Relaxed structures from a DFT study of a Si dangling bond (backed by three Si) near the interface of Si2N2O on Si(001)

They can include metastable forms and reference structures, such as a clean host or a free molecule. Learned potentials proposed many of the starting structures, and made any amorphous part.

A reaction's end (H10N50O25Si161), relaxed in r2SCAN:
246
Lattice="11.5491 0 0 0 11.5491 0 -0.0578 0.2343 28.0609" pbc="T T T"
O 7.326 7.484 0.092
N 11.336 0.216 0.177
N 3.515 3.307 0.375
Si 9.503 3.939 0.71
Si 6.544 11.484 0.676
Si 1.391 0.312 0.91
Si 5.11 3.696 0.93
Si 5.87 7.64 0.867
Si 1.338 7.774 0.894
Si 9.707 0.122 0.996
Si 2.09 4.015 1.14
Si 10.422 7.909 1.059
Si 1.898 9.798 2.049
Si 5.824 1.81 2.112
Si 9.608 5.91 2.076
Si 5.96 9.651 2.106
Si 9.534 2.094 2.247
Si 5.574 5.717 2.185
Si 9.744 9.746 2.333
Si 1.672 2.082 2.413
Si 1.902 5.984 2.353
Si 7.634 5.827 3.446
Si 3.898 9.764 3.385
Si 3.81 1.924 3.486
Si 7.632 2.003 3.592
Si 11.46 5.789 3.595
Si 7.763 9.645 3.605
Si 0.106 9.765 3.648
Si 11.363 2.054 3.745
Si 3.81 5.94 3.683
Si 3.827 0.056 4.89
Si 7.69 0.057 4.931
Si 3.826 3.892 4.865
Si 7.666 3.951 4.897
Si 7.677 7.713 4.921
Si 11.531 7.773 4.926
Si 3.863 7.902 4.918
Si 11.522 0.096 5.031
Si 11.47 3.961 5.048
Si 5.737 3.95 6.248
Si 1.932 0.09 6.31
Si 5.75 0.08 6.268
Si 9.579 0.057 6.342
Si 1.924 3.907 6.271
Si 9.537 3.946 6.338
Si 1.923 7.794 6.278
Si 5.763 7.809 6.305
Si 9.6 7.756 6.304
Si 5.754 2.027 7.617
Si 1.939 5.836 7.616
Si 5.732 5.849 7.642
Si 1.923 2.015 7.66
Si 9.579 2.007 7.67
Si 9.585 5.847 7.694
Si 1.898 9.709 7.66
Si 5.76 9.734 7.666
Si 9.575 9.684 7.689
Si 3.845 2.039 9.004
Si 7.654 2.017 9.016
Si 11.528 2.011 9
Si 0.01 5.808 8.985
Si 3.821 5.825 9.02
Si 7.648 5.84 9.031
Si 3.829 9.724 9.024
Si 11.529 9.698 9.023
Si 7.656 9.729 9.056
Si 0.005 7.729 10.324
Si 3.826 7.763 10.335
Si -0.018 0.102 10.365
Si 3.836 0.136 10.368
Si 7.659 0.127 10.409
Si -0.005 3.907 10.403
Si 3.817 3.916 10.427
Si 7.661 3.909 10.418
Si 7.643 7.771 10.36
Si 9.613 7.734 11.637
Si 9.614 0.112 11.728
Si 1.912 0.171 11.724
Si 5.721 7.731 11.711
Si 1.917 7.765 11.696
Si 5.727 0.134 11.775
Si 1.893 3.905 11.821
Si 5.735 3.888 11.798
Si 9.612 3.899 11.767
Si 9.626 9.661 12.947
Si 1.906 9.749 12.954
Si 5.697 9.682 12.988
Si 5.75 5.822 13.12
Si 1.923 5.879 13.118
Si 9.575 5.866 13.06
Si 9.658 1.986 13.18
Si 1.89 2.001 13.264
Si 5.722 2.015 13.259
Si 7.669 9.547 14.206
Si 3.774 9.703 14.338
Si 0.001 9.83 14.279
Si 11.493 5.997 14.39
Si 7.736 1.941 14.53
Si 3.853 5.806 14.511
Si 7.68 5.78 14.473
Si -0.031 2.042 14.694
Si 3.79 1.989 14.711
Si 7.662 11.37 15.596
Si 3.779 7.809 15.72
Si 7.601 7.753 15.734
Si -0.019 8.002 15.668
Si 0.003 4.194 15.847
Si 7.825 3.89 15.905
Si 3.799 11.444 15.911
Si 11.44 11.495 15.943
Si 3.81 4.007 16.086
Si 9.559 8.223 16.909
Si 5.848 10.693 16.895
Si 1.857 7.869 17.082
Si 5.652 8.179 17.061
Si 5.899 3.671 17.224
Si 9.368 11.119 17.169
Si 9.741 4.418 17.322
Si 1.802 4.645 17.321
Si 1.829 11.101 17.257
O 9.293 1.008 18.004
N 1.693 6.305 18.025
N 1.906 9.445 17.985
N 9.103 9.59 18.056
N 6.088 2.193 18.258
H 10.084 3.349 18.284
O 5.321 7.268 18.429
O 1.495 3.499 18.476
Si 9.772 6.579 18.46
N 1.933 0.652 18.602
N 6.315 4.694 18.622
Si 6.156 0.495 18.725
N 8.262 7.153 19.089
Si 1.729 2.2 19.406
Si 5.506 5.977 19.42
Si 8.853 1.455 19.488
Si 6.648 3.262 19.501
Si 8.298 8.848 19.48
N 11.024 7.039 19.64
N 4.856 11.209 19.602
Si 3.316 0.341 19.712
Si 1.121 6.55 19.679
Si 1.657 9.454 19.691
N 7.499 0.475 19.874
H 7.918 6.67 19.915
O 6.814 9.383 19.936
N 3.376 2.051 19.954
N 8.246 3.014 19.964
N 4.116 5.135 19.997
O 0.078 9.652 20.04
N 2.107 7.909 20.342
O 10.121 1.161 20.451
N 2.519 10.63 20.616
Si 4.126 3.408 20.659
Si 10.845 8.391 20.719
O 5.718 3.113 20.84
N 1.351 5.298 20.767
O 6.275 6.481 20.825
Si 5.508 10.012 20.752
N 0.809 2.474 20.916
N 9.228 8.783 20.944
Si 3.003 5.466 21.243
N 4.722 8.592 21.443
Si 7.49 0.335 21.593
Si 10.849 2.067 21.59
Si 8.43 3.262 21.68
O 10.041 3.494 21.781
Si 1.354 3.877 21.766
Si 3.068 8.128 21.815
N 3.07 3.87 21.876
N 6.018 11.143 21.988
H 7.691 4.437 22.121
Si 5.909 7.452 22.103
O -0.031 8.16 22.184
Si 2.409 10.78 22.292
N 8.71 10.975 22.341
N 8.032 1.769 22.489
N 3.049 6.577 22.519
Si 8.685 9.292 22.482
N 7.166 8.479 22.746
O 3.602 11.722 22.747
O 1.073 11.447 22.85
N 2.564 9.253 22.996
Si 5.126 0.335 23.222
N 10.745 1.431 23.219
Si 9.136 0.718 23.408
N 5.137 2.046 23.392
H 6.008 2.557 23.43
N 0.787 4.217 23.376
N 5.384 6.376 23.45
H 6.774 8.832 23.621
Si 11.089 8.046 23.743
Si 0.811 1.111 23.901
O 7.938 6.056 23.863
N 9.738 9.115 23.915
N 2.169 2.166 23.983
Si 3.783 5.97 23.985
N 10.518 6.475 23.951
Si 3.828 2.614 24.309
Si 11.289 5.044 24.338
N 3.483 4.329 24.465
Si 6.516 5.964 24.608
Si 1.852 3.763 24.739
Si 2.147 9.333 24.652
Si 9.193 5.923 24.826
N 0.87 8.14 24.842
N 5.423 11.354 24.811
N 8.526 11.565 24.906
N 9.862 4.336 25.015
H 1.641 10.634 24.953
H 5.267 10.401 25.109
O 6.547 4.468 25.231
Si 9.209 10.031 25.277
N 3.242 6.802 25.4
O 0.56 0.706 25.456
N 0.854 5.336 25.702
Si 1.544 6.902 25.835
O 6.416 7.115 25.766
O 3.39 9.32 25.767
N 4.13 2.061 25.973
Si 5.424 0.969 26.065
N 6.87 1.953 26.147
O 8.064 9.192 26.094
O 8.89 6.683 26.237
N 9.795 1.725 26.339
O 10.414 10.477 26.286
Si 8.258 0.971 26.374
N 1.643 3.135 26.38
Si 9.759 3.415 26.446
Si 10.982 0.463 26.552
Si 6.876 3.62 26.601
Si 7.675 7.714 26.598
Si 3.524 7.956 26.657
H 10.734 6.614 27.076
Si 2.963 2.376 27.172
Si 0.823 4.339 27.252
N 8.375 3.889 27.361
N 1.961 7.604 27.379
O 5.462 11.649 27.455
O 5.789 4.237 27.588
H 11.273 6.56 27.581
N 10.794 3.981 27.679
O 4.684 8.054 27.743
O 2.457 0.952 27.832
H 9.862 8.39 27.758
N 8.147 0.282 28.014

A reaction's end (H10N50O25Si161), relaxed in r2SCAN:
246
Lattice="11.5491 0 0 0 11.5491 0 -0.0578 0.2343 28.0609" pbc="T T T"
O 7.362 7.478 0.109
N 11.312 0.266 0.18
N 3.498 3.346 0.359
Si 9.489 3.918 0.718
Si 6.533 11.492 0.676
Si 1.368 0.349 0.91
Si 5.098 3.708 0.922
Si 5.898 7.633 0.871
Si 1.383 7.758 0.919
Si 9.691 0.114 0.992
Si 10.49 7.812 0.993
Si 2.07 4.029 1.142
Si 1.894 9.813 2.05
Si 5.809 1.818 2.107
Si 9.625 5.876 2.08
Si 5.962 9.65 2.101
Si 5.587 5.714 2.191
Si 9.76 9.681 2.249
Si 9.517 2.074 2.257
Si 1.667 2.099 2.422
Si 1.923 5.977 2.378
Si 7.646 5.819 3.449
Si 3.897 9.763 3.382
Si 3.804 1.924 3.489
Si 7.617 1.997 3.596
Si 11.47 5.779 3.605
Si 7.788 9.622 3.569
Si 0.09 9.751 3.624
Si 11.353 2.05 3.748
Si 3.83 5.931 3.697
Si 3.828 0.051 4.888
Si 3.833 3.885 4.875
Si 7.669 3.944 4.902
Si 7.681 7.709 4.915
Si 11.53 7.769 4.923
Si 3.866 7.901 4.918
Si 7.697 11.586 4.911
Si 11.509 0.081 5.016
Si 11.472 3.953 5.056
Si 1.925 0.076 6.297
Si 5.757 0.065 6.258
Si 1.927 3.899 6.274
Si 5.742 3.943 6.255
Si 9.538 3.94 6.343
Si 1.923 7.789 6.275
Si 5.768 7.807 6.302
Si 9.601 7.753 6.302
Si 9.576 11.6 6.337
Si 5.762 2.013 7.612
Si 1.938 5.831 7.615
Si 5.734 5.847 7.641
Si 1.922 2.001 7.654
Si 9.579 1.999 7.67
Si 9.584 5.844 7.695
Si 1.898 9.703 7.658
Si 5.762 9.729 7.666
Si 9.575 9.68 7.687
Si 3.848 2.026 8.996
Si 7.656 2.01 9.018
Si 11.529 2.004 8.999
Si 0.01 5.804 8.985
Si 3.822 5.822 9.018
Si 7.648 5.838 9.033
Si 3.829 9.718 9.023
Si 11.529 9.694 9.022
Si 7.657 9.725 9.058
Si 0.005 7.725 10.324
Si 3.825 7.758 10.336
Si -0.017 0.097 10.366
Si 3.837 0.13 10.369
Si 7.66 0.122 10.411
Si -0.005 3.902 10.4
Si 3.818 3.908 10.42
Si 7.661 3.905 10.417
Si 7.643 7.768 10.363
Si 9.614 7.731 11.638
Si 9.615 0.108 11.729
Si 1.913 0.167 11.725
Si 5.72 7.728 11.713
Si 1.917 7.761 11.697
Si 5.728 0.13 11.777
Si 1.895 3.901 11.817
Si 5.735 3.884 11.796
Si 9.613 3.896 11.765
Si 9.626 9.657 12.949
Si 1.907 9.745 12.956
Si 5.697 9.678 12.991
Si 5.749 5.817 13.12
Si 1.923 5.874 13.117
Si 9.576 5.862 13.061
Si 9.658 1.984 13.18
Si 1.891 1.999 13.264
Si 5.722 2.013 13.259
Si 7.67 9.543 14.208
Si 3.774 9.7 14.342
Si 0.001 9.827 14.281
Si 11.494 5.992 14.391
Si 7.736 1.94 14.531
Si 3.853 5.802 14.513
Si 7.68 5.778 14.474
Si 3.791 1.988 14.711
Si 11.517 2.041 14.693
Si 7.663 11.368 15.596
Si 3.78 7.805 15.722
Si 7.602 7.751 15.737
Si -0.019 7.998 15.667
Si 7.825 3.889 15.908
Si 0.002 4.19 15.85
Si 3.799 11.444 15.912
Si 11.439 11.495 15.941
Si 3.808 4.005 16.09
Si 9.561 8.221 16.913
Si 5.849 10.694 16.896
Si 1.856 7.867 17.08
Si 5.653 8.178 17.065
Si 5.899 3.672 17.227
Si 9.369 11.12 17.169
Si 9.741 4.419 17.326
Si 1.799 4.644 17.327
Si 1.827 11.108 17.255
O 9.29 1.011 18.002
N 1.686 6.304 18.028
N 1.906 9.447 17.977
N 9.108 9.591 18.057
N 6.088 2.196 18.263
H 10.084 3.348 18.287
O 5.322 7.269 18.435
O 1.492 3.507 18.492
Si 9.774 6.581 18.469
N 1.931 0.662 18.601
N 6.313 4.695 18.625
Si 6.159 0.497 18.725
N 8.264 7.155 19.095
Si 1.728 2.205 19.419
Si 5.505 5.977 19.425
Si 8.853 1.461 19.486
Si 6.646 3.265 19.506
Si 8.306 8.85 19.483
N 4.861 11.213 19.603
Si 3.318 0.343 19.706
Si 1.116 6.554 19.682
N 11.022 7.046 19.652
Si 1.657 9.454 19.68
N 7.501 0.48 19.875
H 7.918 6.674 19.921
O 6.822 9.388 19.931
N 3.374 2.05 19.961
N 8.246 3.02 19.968
N 4.11 5.134 19.995
O 0.08 9.655 20.027
N 2.109 7.908 20.334
O 10.126 1.167 20.445
N 2.522 10.627 20.599
Si 4.12 3.409 20.662
Si 10.851 8.404 20.728
Si 5.515 10.01 20.746
O 5.713 3.119 20.845
N 1.339 5.311 20.782
O 6.275 6.469 20.833
N 0.808 2.486 20.938
N 9.231 8.789 20.95
Si 2.999 5.467 21.24
N 4.734 8.584 21.426
Si 7.493 0.338 21.592
Si 10.847 2.066 21.592
Si 8.434 3.269 21.685
O 10.047 3.496 21.788
Si 1.338 3.9 21.785
Si 3.083 8.122 21.797
N 3.056 3.873 21.874
N 6.027 11.133 21.989
H 7.696 4.444 22.127
Si 5.914 7.449 22.108
O -0.017 8.21 22.196
Si 2.417 10.774 22.273
N 8.713 10.981 22.34
N 8.035 1.774 22.489
N 3.058 6.576 22.513
Si 8.686 9.298 22.489
N 7.168 8.48 22.749
O 3.607 11.728 22.714
O 1.065 11.42 22.827
N 2.599 9.251 22.972
Si 5.127 0.32 23.217
N 10.748 1.423 23.216
Si 9.132 0.721 23.411
N 5.163 2.032 23.383
H 6.042 2.531 23.422
N 0.803 4.263 23.436
N 5.383 6.385 23.466
H 6.776 8.828 23.626
Si 11.106 8.092 23.758
Si 0.806 1.073 23.888
O 7.948 6.071 23.868
N 10.539 6.514 23.943
N 9.735 9.137 23.927
N 2.191 2.116 23.962
Si 3.775 5.966 23.987
Si 3.867 2.6 24.301
N 3.49 4.307 24.438
Si 11.318 5.11 24.423
Si 6.527 5.967 24.613
Si 2.228 9.361 24.63
Si 1.883 3.671 24.667
Si 9.212 5.957 24.825
N 5.397 11.354 24.816
N 0.89 8.244 24.861
H 1.884 10.731 24.875
N 8.508 11.574 24.906
N 9.87 4.364 25.014
H 5.226 10.405 25.122
O 6.547 4.464 25.221
Si 9.19 10.044 25.289
O 0.552 0.694 25.448
N 3.21 6.777 25.404
O 3.481 9.277 25.731
O 6.431 7.103 25.785
N 0.664 5.545 25.876
Si 1.517 6.988 25.88
N 4.116 2.072 25.973
Si 5.407 0.971 26.073
N 6.85 1.956 26.147
O 8.057 9.196 26.107
O 8.919 6.697 26.243
N 9.784 1.75 26.318
N 1.623 3.245 26.336
O 10.378 10.505 26.311
Si 8.248 0.989 26.37
Si 9.754 3.444 26.443
Si 10.966 0.489 26.552
Si 6.867 3.625 26.598
Si 7.695 7.707 26.608
Si 3.566 7.924 26.651
H 1.708 10.443 26.986
Si 2.935 2.444 27.149
H 1.1 10.032 27.093
Si 0.79 4.429 27.258
N 8.361 3.891 27.363
N 2.013 7.638 27.407
O 5.439 11.653 27.462
O 5.774 4.243 27.576
H 10.034 8.186 27.64
N 10.78 3.991 27.694
O 4.728 8.022 27.733
O 2.397 1.032 27.807
N 8.133 0.3 28.009

A reaction's end (H10N50O25Si161), relaxed in r2SCAN:
246
Lattice="11.5491 0 0 0 11.5491 0 -0.0578 0.2343 28.0609" pbc="T T T"
O 7.307 7.49 0.086
N 11.341 0.219 0.179
N 3.516 3.302 0.377
Si 9.497 3.959 0.712
Si 6.546 11.49 0.674
Si 1.397 0.304 0.91
Si 5.109 3.698 0.931
Si 5.859 7.646 0.87
Si 1.329 7.755 0.882
Si 9.71 0.121 0.997
Si 2.092 4.006 1.146
Si 10.412 7.892 1.059
Si 1.894 9.784 2.042
Si 5.827 1.815 2.111
Si 9.596 5.909 2.088
Si 5.958 9.657 2.105
Si 9.543 2.099 2.239
Si 5.567 5.721 2.187
Si 9.748 9.739 2.333
Si 1.676 2.073 2.416
Si 1.896 5.977 2.353
Si 3.894 9.763 3.382
Si 3.814 1.925 3.486
Si 7.623 5.832 3.453
Si 7.639 2.009 3.587
Si 11.456 5.79 3.598
Si 7.763 9.647 3.602
Si 0.108 9.764 3.648
Si 11.365 2.055 3.745
Si 3.804 5.942 3.684
Si 3.825 0.056 4.887
Si 7.693 0.062 4.925
Si 3.825 3.894 4.865
Si 7.665 3.953 4.898
Si 7.673 7.718 4.923
Si 11.529 7.774 4.928
Si 3.86 7.904 4.917
Si 11.522 0.097 5.029
Si 11.47 3.961 5.049
Si 5.735 3.952 6.248
Si 1.931 0.092 6.309
Si 5.75 0.082 6.263
Si 9.579 0.059 6.34
Si 1.923 3.91 6.271
Si 9.536 3.948 6.338
Si 1.922 7.797 6.279
Si 5.76 7.812 6.306
Si 9.598 7.759 6.304
Si 5.752 2.028 7.614
Si 1.939 5.839 7.616
Si 5.731 5.852 7.641
Si 1.922 2.017 7.659
Si 9.578 2.009 7.669
Si 9.583 5.85 7.694
Si 1.897 9.713 7.659
Si 5.759 9.739 7.664
Si 9.574 9.688 7.688
Si 3.844 2.042 9.002
Si 7.652 2.02 9.014
Si 11.527 2.015 8.998
Si 0.009 5.811 8.984
Si 3.821 5.829 9.019
Si 7.646 5.843 9.03
Si 3.828 9.728 9.023
Si 11.528 9.703 9.022
Si 7.654 9.733 9.055
Si 0.004 7.733 10.322
Si 3.825 7.767 10.333
Si -0.02 0.106 10.363
Si 3.834 0.14 10.367
Si 7.657 0.131 10.407
Si -0.006 3.911 10.401
Si 3.817 3.919 10.425
Si 7.66 3.913 10.416
Si 7.642 7.775 10.359
Si 9.612 7.739 11.635
Si 9.612 0.117 11.726
Si 1.911 0.176 11.723
Si 5.72 7.736 11.709
Si 1.916 7.77 11.694
Si 5.726 0.139 11.773
Si 1.892 3.91 11.819
Si 5.734 3.893 11.797
Si 9.611 3.904 11.764
Si 9.624 9.666 12.945
Si 5.696 9.687 12.985
Si 1.905 9.754 12.952
Si 5.748 5.827 13.118
Si 1.921 5.884 13.116
Si 9.574 5.871 13.057
Si 9.657 1.991 13.178
Si 1.889 2.007 13.262
Si 5.721 2.02 13.257
Si 7.668 9.553 14.203
Si 3.773 9.709 14.335
Si -0.001 9.836 14.277
Si 11.491 6.003 14.387
Si 7.735 1.947 14.527
Si 3.852 5.812 14.509
Si 7.679 5.786 14.47
Si 3.789 1.995 14.708
Si 11.516 2.049 14.691
Si 7.661 11.376 15.593
Si 3.777 7.815 15.717
Si 7.6 7.759 15.731
Si -0.021 8.009 15.665
Si 0.001 4.2 15.844
Si 7.824 3.896 15.902
Si 3.797 11.45 15.908
Si 11.438 11.502 15.939
Si 3.809 4.013 16.083
Si 9.558 8.231 16.906
Si 5.847 10.699 16.892
Si 1.855 7.876 17.079
Si 5.651 8.186 17.057
Si 5.898 3.677 17.22
Si 9.367 11.127 17.166
Si 9.739 4.425 17.32
Si 1.801 4.653 17.318
Si 1.827 11.109 17.253
O 9.291 1.015 18.001
N 1.691 6.313 18.02
N 1.903 9.453 17.982
N 9.103 9.598 18.053
N 6.087 2.199 18.255
H 10.082 3.356 18.282
O 5.319 7.274 18.424
O 1.494 3.506 18.471
Si 9.77 6.587 18.457
N 1.931 0.661 18.597
N 6.312 4.7 18.617
Si 6.155 0.501 18.721
N 8.262 7.162 19.087
Si 1.727 2.208 19.402
Si 5.505 5.984 19.415
Si 8.85 1.461 19.485
Si 6.645 3.269 19.497
Si 8.297 8.857 19.477
N 11.022 7.048 19.636
N 4.854 11.216 19.597
Si 3.314 0.349 19.707
Si 1.119 6.558 19.675
Si 1.655 9.463 19.688
N 7.497 0.482 19.872
H 7.915 6.679 19.911
O 6.812 9.391 19.932
N 3.374 2.059 19.95
N 8.243 3.021 19.96
N 4.115 5.142 19.993
O 0.077 9.661 20.039
N 2.105 7.917 20.337
O 10.118 1.168 20.45
N 2.518 10.64 20.612
Si 4.123 3.415 20.656
Si 10.843 8.4 20.716
Si 5.506 10.019 20.747
O 5.715 3.12 20.837
N 1.349 5.305 20.76
O 6.276 6.487 20.818
N 0.806 2.482 20.911
N 9.226 8.795 20.943
Si 3 5.473 21.238
N 4.721 8.598 21.436
Si 7.485 0.344 21.592
Si 10.847 2.076 21.587
Si 8.426 3.271 21.677
O 10.038 3.503 21.776
Si 1.351 3.885 21.762
Si 3.068 8.135 21.809
N 3.067 3.878 21.873
N 6.012 11.152 21.983
H 7.688 4.447 22.116
Si 5.908 7.458 22.096
O -0.036 8.163 22.182
Si 2.407 10.79 22.288
N 8.702 10.985 22.345
N 8.028 1.779 22.487
N 3.045 6.584 22.513
Si 8.682 9.301 22.482
N 7.163 8.488 22.742
O 3.597 11.734 22.749
O 1.069 11.456 22.845
N 2.568 9.263 22.988
Si 5.123 0.346 23.218
N 10.742 1.441 23.215
Si 9.134 0.73 23.407
N 5.131 2.056 23.389
H 6 2.571 23.428
N 0.78 4.225 23.368
N 5.381 6.377 23.437
H 6.767 8.841 23.614
Si 11.09 8.059 23.742
Si 0.807 1.119 23.897
O 7.935 6.07 23.855
N 9.74 9.129 23.915
N 2.16 2.178 23.984
Si 3.781 5.975 23.977
N 10.514 6.492 23.967
Si 3.819 2.621 24.307
Si 11.28 5.051 24.329
N 3.478 4.336 24.463
Si 6.512 5.981 24.602
Si 2.156 9.34 24.645
Si 1.844 3.779 24.744
Si 9.182 5.934 24.83
N 0.88 8.149 24.83
N 5.43 11.365 24.805
H 1.653 10.643 24.945
N 8.538 11.585 24.914
N 9.852 4.345 25.004
H 5.284 10.411 25.104
O 6.549 4.489 25.236
Si 9.207 10.044 25.28
N 3.243 6.808 25.392
O 0.554 0.705 25.45
N 0.874 5.325 25.682
O 6.387 7.148 25.745
Si 1.544 6.904 25.826
O 3.395 9.325 25.765
N 4.128 2.064 25.971
Si 5.428 0.979 26.061
N 6.872 1.967 26.147
O 8.064 9.196 26.089
O 8.837 6.662 26.243
O 10.41 10.483 26.296
Si 8.265 0.992 26.381
N 9.805 1.749 26.359
N 1.637 3.131 26.387
Si 9.757 3.443 26.446
Si 10.983 0.472 26.555
Si 6.874 3.635 26.602
Si 7.651 7.721 26.59
Si 3.525 7.958 26.651
H 11.088 7.325 26.821
H 11.013 6.603 26.966
Si 2.961 2.373 27.172
Si 0.835 4.349 27.255
N 8.371 3.896 27.368
N 1.964 7.599 27.373
O 5.467 11.657 27.45
O 5.785 4.248 27.588
N 10.784 4.075 27.661
O 4.674 8.06 27.749
O 2.461 0.946 27.832
H 9.785 8.392 27.79
N 8.15 0.29 28.014

A reaction's end (H10N50O25Si161), relaxed in r2SCAN:
246
Lattice="11.5491 0 0 0 11.5491 0 -0.0578 0.2343 28.0609" pbc="T T T"
O 7.306 7.497 0.086
N 11.339 0.227 0.178
N 3.514 3.309 0.376
Si 9.495 3.966 0.711
Si 6.544 11.496 0.673
Si 1.395 0.311 0.909
Si 5.107 3.705 0.93
Si 5.857 7.652 0.869
Si 1.327 7.761 0.881
Si 9.709 0.127 0.996
Si 2.09 4.013 1.145
Si 10.41 7.896 1.059
Si 1.892 9.791 2.041
Si 5.825 1.822 2.11
Si 9.594 5.914 2.088
Si 5.956 9.663 2.104
Si 9.541 2.105 2.238
Si 5.565 5.727 2.187
Si 9.747 9.745 2.332
Si 1.675 2.08 2.416
Si 1.895 5.984 2.352
Si 3.892 9.77 3.381
Si 3.812 1.932 3.485
Si 7.621 5.839 3.453
Si 7.637 2.015 3.586
Si 11.455 5.796 3.598
Si 7.762 9.653 3.601
Si 0.106 9.771 3.648
Si 11.363 2.062 3.744
Si 3.802 5.949 3.683
Si 3.824 0.063 4.886
Si 7.691 0.068 4.924
Si 3.823 3.901 4.864
Si 7.663 3.959 4.897
Si 7.672 7.725 4.923
Si 11.528 7.781 4.928
Si 3.859 7.912 4.917
Si 11.52 0.104 5.029
Si 11.468 3.968 5.049
Si 5.733 3.959 6.247
Si 1.93 0.1 6.308
Si 5.749 0.089 6.262
Si 9.577 0.066 6.339
Si 1.922 3.917 6.27
Si 9.534 3.955 6.337
Si 1.92 7.804 6.278
Si 5.758 7.819 6.305
Si 9.596 7.766 6.303
Si 5.751 2.035 7.613
Si 1.937 5.846 7.615
Si 5.729 5.859 7.64
Si 1.92 2.024 7.659
Si 9.576 2.016 7.668
Si 9.582 5.857 7.693
Si 1.896 9.72 7.658
Si 5.757 9.746 7.663
Si 9.572 9.695 7.687
Si 3.843 2.049 9.001
Si 7.651 2.027 9.013
Si 11.525 2.022 8.998
Si 0.007 5.818 8.983
Si 3.819 5.836 9.018
Si 7.645 5.85 9.029
Si 3.826 9.736 9.022
Si 11.526 9.71 9.021
Si 7.653 9.74 9.054
Si 0.002 7.74 10.321
Si 3.824 7.774 10.332
Si -0.021 0.113 10.362
Si 3.833 0.147 10.367
Si 7.655 0.138 10.406
Si -0.008 3.918 10.4
Si 3.815 3.926 10.424
Si 7.658 3.92 10.415
Si 7.64 7.782 10.357
Si 9.611 7.746 11.633
Si 9.611 0.124 11.725
Si 1.909 0.183 11.722
Si 5.719 7.743 11.708
Si 1.915 7.777 11.693
Si 5.725 0.146 11.772
Si 1.89 3.917 11.818
Si 5.733 3.9 11.796
Si 9.609 3.911 11.763
Si 9.623 9.673 12.943
Si 5.695 9.694 12.984
Si 1.903 9.761 12.951
Si 5.747 5.834 13.117
Si 1.92 5.891 13.115
Si 9.572 5.878 13.056
Si 9.655 1.998 13.176
Si 1.887 2.014 13.261
Si 5.719 2.027 13.256
Si 7.667 9.559 14.202
Si 3.772 9.716 14.334
Si -0.002 9.843 14.275
Si 11.49 6.011 14.386
Si 7.734 1.954 14.526
Si 3.85 5.819 14.508
Si 7.678 5.793 14.469
Si 3.787 2.002 14.707
Si 11.515 2.056 14.69
Si 7.66 11.383 15.592
Si 3.776 7.823 15.715
Si 7.599 7.766 15.73
Si -0.022 8.016 15.663
Si -0.001 4.207 15.843
Si 7.822 3.903 15.901
Si 3.796 11.457 15.907
Si 11.437 11.509 15.938
Si 3.807 4.02 16.081
Si 9.557 8.237 16.905
Si 5.846 10.706 16.891
Si 1.854 7.883 17.078
Si 5.65 8.193 17.056
Si 5.896 3.684 17.219
Si 9.366 11.133 17.165
Si 9.738 4.432 17.318
Si 1.799 4.66 17.316
Si 1.826 11.116 17.251
O 9.29 1.022 18
N 1.689 6.32 18.019
N 1.901 9.46 17.98
N 9.101 9.604 18.052
N 6.085 2.206 18.253
H 10.08 3.363 18.28
O 5.318 7.281 18.423
O 1.492 3.513 18.47
Si 9.768 6.594 18.456
N 1.929 0.668 18.596
N 6.311 4.707 18.616
Si 6.153 0.508 18.72
N 8.26 7.169 19.086
Si 1.725 2.215 19.401
Si 5.503 5.991 19.414
Si 8.849 1.468 19.484
Si 6.644 3.276 19.495
Si 8.295 8.863 19.476
N 11.021 7.055 19.635
N 4.853 11.223 19.595
Si 3.313 0.356 19.705
Si 1.118 6.565 19.674
Si 1.653 9.47 19.686
N 7.495 0.489 19.871
N 3.372 2.066 19.949
H 7.914 6.686 19.91
O 6.811 9.398 19.931
N 8.242 3.028 19.959
N 4.113 5.149 19.992
O 0.076 9.667 20.038
N 2.103 7.924 20.335
O 10.116 1.175 20.449
N 2.516 10.647 20.61
Si 4.122 3.422 20.654
Si 10.841 8.406 20.715
Si 5.504 10.026 20.746
O 5.713 3.127 20.835
N 1.347 5.312 20.759
O 6.274 6.494 20.817
N 0.804 2.489 20.91
N 9.225 8.801 20.942
Si 2.999 5.48 21.236
N 4.72 8.604 21.434
Si 7.483 0.352 21.59
Si 10.845 2.083 21.585
Si 8.425 3.278 21.675
O 10.036 3.51 21.775
Si 1.35 3.892 21.76
Si 3.067 8.142 21.807
N 3.066 3.885 21.871
N 6.01 11.159 21.982
H 7.687 4.454 22.115
Si 5.907 7.464 22.095
O -0.038 8.168 22.18
Si 2.405 10.797 22.286
N 8.7 10.992 22.344
N 8.027 1.786 22.486
N 3.043 6.591 22.512
Si 8.681 9.308 22.481
O 3.595 0.191 22.747
N 7.162 8.493 22.741
O 1.067 11.462 22.844
N 2.566 9.27 22.986
Si 5.122 0.353 23.217
N 10.74 1.448 23.214
Si 9.132 0.737 23.405
N 5.128 2.063 23.387
H 5.998 2.576 23.432
N 0.779 4.232 23.367
N 5.379 6.384 23.437
H 6.768 8.842 23.617
Si 11.089 8.067 23.741
Si 0.804 1.126 23.896
O 7.934 6.077 23.855
N 9.738 9.137 23.914
N 2.157 2.185 23.983
Si 3.779 5.981 23.976
N 10.513 6.5 23.968
Si 3.816 2.628 24.306
Si 11.278 5.058 24.328
N 3.476 4.342 24.462
Si 6.511 5.988 24.601
Si 2.157 9.347 24.642
Si 1.842 3.785 24.743
Si 9.181 5.941 24.83
N 0.879 8.159 24.828
N 5.43 11.373 24.804
H 1.658 10.653 24.941
N 8.536 11.592 24.913
N 9.85 4.351 25.003
H 5.29 10.417 25.102
O 6.546 4.495 25.235
Si 9.206 10.05 25.279
O 0.552 0.711 25.449
N 3.24 6.814 25.391
N 0.871 5.333 25.682
O 6.387 7.153 25.745
Si 1.541 6.912 25.825
O 3.394 9.33 25.764
N 4.126 2.071 25.969
Si 5.426 0.986 26.06
N 6.87 1.974 26.146
O 8.063 9.202 26.088
O 8.836 6.667 26.244
O 10.408 10.489 26.296
Si 8.263 0.999 26.38
N 9.803 1.756 26.358
N 1.635 3.139 26.386
Si 9.756 3.45 26.444
Si 10.981 0.479 26.554
Si 6.872 3.641 26.601
Si 7.651 7.727 26.591
Si 3.523 7.964 26.651
H 11.092 7.352 26.797
H 11.009 6.631 26.943
Si 2.959 2.381 27.171
Si 0.833 4.357 27.254
N 8.369 3.902 27.367
N 1.962 7.606 27.372
O 5.465 11.664 27.449
O 5.783 4.255 27.587
N 10.782 4.083 27.66
O 4.672 8.065 27.748
O 2.459 0.953 27.831
H 9.78 8.397 27.791
N 8.149 0.297 28.014
